Relaxed structures: LiZn2GaSe4

In LiZn2GaSe4, every Ga atom was replaced by Al, Sc or In. Each began in the structure of LiZn2GaSe4, and the atoms and the lattice relaxed within its symmetry.

LiZn2GaSe4 (I-42m), relaxed in vdW-DF2 (VASP):
{"group": "I-42m", "cell": {"a": 5.924, "c": 11.604}, "sites": [["Ga", "2b", 0, 0, 0.5], ["Li", "2a", 0, 0, 0], ["Se", "8i", 0.2466, 0.2466, 0.6235], ["Zn", "4d", 0, 0.5, 0.25]]}

LiZn2GaSe4 (I-42m), relaxed in HISS (our DFT code):
{"group": "I-42m", "cell": {"a": 5.728, "c": 11.103}, "sites": [["Ga", "2b", 0, 0, 0.5], ["Li", "2a", 0, 0, 0], ["Se", "8i", 0.2418, 0.2418, 0.6246], ["Zn", "4d", 0, 0.5, 0.25]]}

LiZn2AlSe4 (I-42m), relaxed in PBEsol (our DFT code):
{"group": "I-42m", "cell": {"a": 5.702, "c": 11.061}, "sites": [["Al", "2b", 0, 0, 0.5], ["Li", "2a", 0, 0, 0], ["Se", "8i", 0.2433, 0.2433, 0.6245], ["Zn", "4d", 0, 0.5, 0.25]]}

LiZn2AlSe4 (I-42m), relaxed in r2SCAN (our DFT code):
{"group": "I-42m", "cell": {"a": 5.735, "c": 11.104}, "sites": [["Al", "2b", 0, 0, 0.5], ["Li", "2a", 0, 0, 0], ["Se", "8i", 0.2414, 0.2414, 0.6242], ["Zn", "4d", 0, 0.5, 0.25]]}

LiZn2AlSe4 (I-42m), relaxed in vdW-DF2 (VASP):
{"group": "I-42m", "cell": {"a": 5.913, "c": 11.469}, "sites": [["Al", "2b", 0, 0, 0.5], ["Li", "2a", 0, 0, 0], ["Se", "8i", 0.2423, 0.2423, 0.6214], ["Zn", "4d", 0, 0.5, 0.25]]}

LiZn2AlSe4 (I-42m), relaxed in HISS (our DFT code):
{"group": "I-42m", "cell": {"a": 5.727, "c": 11.076}, "sites": [["Al", "2b", 0, 0, 0.5], ["Li", "2a", 0, 0, 0], ["Se", "8i", 0.2405, 0.2405, 0.6239], ["Zn", "4d", 0, 0.5, 0.25]]}

LiZn2ScSe4 (I-42m), relaxed in PBEsol (our DFT code):
{"group": "I-42m", "cell": {"a": 5.699, "c": 11.723}, "sites": [["Li", "2a", 0, 0, 0], ["Sc", "2b", 0, 0, 0.5], ["Se", "8i", 0.2464, 0.2464, 0.1306], ["Zn", "4d", 0, 0.5, 0.25]]}

LiZn2ScSe4 (I-42m), relaxed in vdW-DF2 (VASP):
{"group": "I-42m", "cell": {"a": 5.954, "c": 12.006}, "sites": [["Li", "2a", 0, 0, 0], ["Sc", "2b", 0, 0, 0.5], ["Se", "8i", 0.2472, 0.2472, 0.1269], ["Zn", "4d", 0, 0.5, 0.25]]}

LiZn2ScSe4 (I-42m), relaxed in HISS (our DFT code):
{"group": "I-42m", "cell": {"a": 5.75, "c": 11.744}, "sites": [["Li", "2a", 0, 0, 0], ["Sc", "2b", 0, 0, 0.5], ["Se", "8i", 0.2471, 0.2471, 0.1306], ["Zn", "4d", 0, 0.5, 0.25]]}

LiZn2InSe4 (I-42m), relaxed in HSE06 (our DFT code):
{"group": "I-42m", "cell": {"a": 5.804, "c": 11.653}, "sites": [["In", "2b", 0, 0, 0.5], ["Li", "2a", 0, 0, 0], ["Se", "8i", 0.244, 0.244, 0.1303], ["Zn", "4d", 0, 0.5, 0.25]]}

LiZn2InSe4 (I-42m), relaxed in PBEsol (our DFT code):
{"group": "I-42m", "cell": {"a": 5.737, "c": 11.596}, "sites": [["In", "2b", 0, 0, 0.5], ["Li", "2a", 0, 0, 0], ["Se", "8i", 0.2417, 0.2417, 0.1314], ["Zn", "4d", 0, 0.5, 0.25]]}

LiZn2InSe4 (I-42m), relaxed in r2SCAN (our DFT code):
{"group": "I-42m", "cell": {"a": 5.778, "c": 11.643}, "sites": [["In", "2b", 0, 0, 0.5], ["Li", "2a", 0, 0, 0], ["Se", "8i", 0.2432, 0.2432, 0.1312], ["Zn", "4d", 0, 0.5, 0.25]]}

LiZn2InSe4 (I-42m), relaxed in vdW-DF2 (VASP):
{"group": "I-42m", "cell": {"a": 5.978, "c": 12.054}, "sites": [["In", "2b", 0, 0, 0.5], ["Li", "2a", 0, 0, 0], ["Se", "8i", 0.2399, 0.2399, 0.1294], ["Zn", "4d", 0, 0.5, 0.25]]}

LiZn2InSe4 (I-42m), relaxed in HISS (our DFT code):
{"group": "I-42m", "cell": {"a": 5.769, "c": 11.585}, "sites": [["In", "2b", 0, 0, 0.5], ["Li", "2a", 0, 0, 0], ["Se", "8i", 0.2449, 0.2449, 0.1305], ["Zn", "4d", 0, 0.5, 0.25]]}

LiZn2ScSe4 (I-42m), held on the lattice of LiZn2GaSe4, relaxed in HSE06 (our DFT code):
{"group": "I-42m", "cell": {"a": 5.76, "c": 11.18}, "sites": [["Li", "2a", 0, 0, 0], ["Sc", "2b", 0, 0, 0.5], ["Se", "8i", 0.2433, 0.2433, 0.1285], ["Zn", "4d", 0, 0.5, 0.25]]}

LiZn2ScSe4 (I-42m), held on the lattice of LiZn2GaSe4, relaxed in PBEsol (our DFT code):
{"group": "I-42m", "cell": {"a": 5.702, "c": 11.099}, "sites": [["Li", "2a", 0, 0, 0], ["Sc", "2b", 0, 0, 0.5], ["Se", "8i", 0.2425, 0.2425, 0.1291], ["Zn", "4d", 0, 0.5, 0.25]]}

LiZn2ScSe4 (I-42m), held on the lattice of LiZn2GaSe4, relaxed in r2SCAN (our DFT code):
{"group": "I-42m", "cell": {"a": 5.736, "c": 11.143}, "sites": [["Li", "2a", 0, 0, 0], ["Sc", "2b", 0, 0, 0.5], ["Se", "8i", 0.243, 0.243, 0.1292], ["Zn", "4d", 0, 0.5, 0.25]]}

LiZn2ScSe4 (I-42m), held on the lattice of LiZn2GaSe4, relaxed in vdW-DF2 (VASP):
{"group": "I-42m", "cell": {"a": 5.924, "c": 11.606}, "sites": [["Li", "2a", 0, 0, 0], ["Sc", "2b", 0, 0, 0.5], ["Se", "8i", 0.2446, 0.2446, 0.1262], ["Zn", "4d", 0, 0.5, 0.25]]}

LiZn2ScSe4 (I-42m), held on the lattice of LiZn2GaSe4, relaxed in HISS (our DFT code):
{"group": "I-42m", "cell": {"a": 5.728, "c": 11.104}, "sites": [["Li", "2a", 0, 0, 0], ["Sc", "2b", 0, 0, 0.5], ["Se", "8i", 0.2427, 0.2427, 0.129], ["Zn", "4d", 0, 0.5, 0.25]]}
